Relaxed crystal structures

YPd3Zn2 (P63/mmc), relaxed in r2SCAN:
{"group": "P6_3/mmc", "cell": {"a": 4.346, "c": 12.38}, "sites": [["Y", "2b", 0, 0, 0.25], ["Pd", "2a", 0, 0, 0], ["Pd", "4f", "1/3", "2/3", 0.1285], ["Zn", "4f", "1/3", "2/3", 0.5784]]}

Y11Ni4Zn9 (Cmmm), relaxed in r2SCAN:
{"group": "Cmmm", "cell": {"a": 13.82, "b": 20.715, "c": 3.506}, "sites": [["Y", "2a", 0, 0, 0], ["Y", "4g", 0.3041, 0, 0], ["Y", "4i", 0, 0.1687, 0], ["Y", "4i", 0, 0.3727, 0], ["Y", "8p", 0.2432, 0.1699, 0], ["Ni", "8q", 0.1525, 0.3991, 0.5], ["Zn", "2c", 0.5, 0, 0.5], ["Zn", "8q", 0.1005, 0.2683, 0.5], ["Zn", "8q", 0.148, 0.0693, 0.5]]}

Pd5Be4Zn (P4/mmm), relaxed in r2SCAN:
{"group": "P4/mmm", "cell": {"a": 2.786, "c": 15.067}, "sites": [["Pd", "1a", 0, 0, 0], ["Pd", "2g", 0, 0, 0.1886], ["Pd", "2g", 0, 0, 0.3785], ["Be", "2h", 0.5, 0.5, 0.0953], ["Be", "2h", 0.5, 0.5, 0.2869], ["Zn", "1d", 0.5, 0.5, 0.5]]}

PdCu2Zn5 (I4/mmm), relaxed in r2SCAN:
{"group": "I4/mmm", "cell": {"a": 3.878, "c": 14.005}, "sites": [["Pd", "2a", 0, 0, 0], ["Cu", "4e", 0, 0, 0.2482], ["Zn", "2b", 0, 0, 0.5], ["Zn", "8g", 0, 0.5, 0.1322]]}

PdCu2Zn5 (I4/mmm), relaxed in r2SCAN:
{"group": "I4/mmm", "cell": {"a": 6.025, "c": 5.836}, "sites": [["Pd", "2a", 0, 0, 0], ["Zn", "2b", 0, 0, 0.5], ["Cu", "4c", 0, 0.5, 0], ["Zn", "8f", 0.25, 0.25, 0.25]]}

Y5Pd2Cd (I4/mcm), relaxed in r2SCAN:
{"group": "I4/mcm", "cell": {"a": 7.882, "c": 13.4}, "sites": [["Y", "4c", 0, 0, 0], ["Y", "16l", 0.1593, 0.6593, 0.1401], ["Pd", "8h", 0.366, 0.866, 0], ["Cd", "4a", 0, 0, 0.25]]}

Y4ScPd2Cd (I4/mcm), relaxed in r2SCAN:
{"group": "I4/mcm", "cell": {"a": 7.736, "c": 13.543}, "sites": [["Sc", "4c", 0, 0, 0], ["Y", "16l", 0.1638, 0.6638, 0.1367], ["Pd", "8h", 0.3653, 0.8653, 0], ["Cd", "4a", 0, 0, 0.25]]}

Pd6Zn3In (P21/m), relaxed in r2SCAN:
{"group": "P2_1/m", "cell": {"a": 8.125, "b": 4.11, "c": 8.939, "beta": 97.07}, "sites": [["Pd", "2e", 0.0341, 0.25, 0.3983], ["Pd", "2e", 0.2332, 0.25, 0.9828], ["Pd", "2e", 0.3424, 0.25, 0.2942], ["Pd", "2e", 0.436, 0.25, 0.5908], ["Pd", "2e", 0.6693, 0.25, 0.215], ["Pd", "2e", 0.8779, 0.25, 0.8091], ["Zn", "2e", 0.1505, 0.25, 0.6862], ["Zn", "2e", 0.747, 0.25, 0.5213], ["Zn", "2e", 0.9522, 0.25, 0.1039], ["In", "2e", 0.5606, 0.25, 0.8865]]}
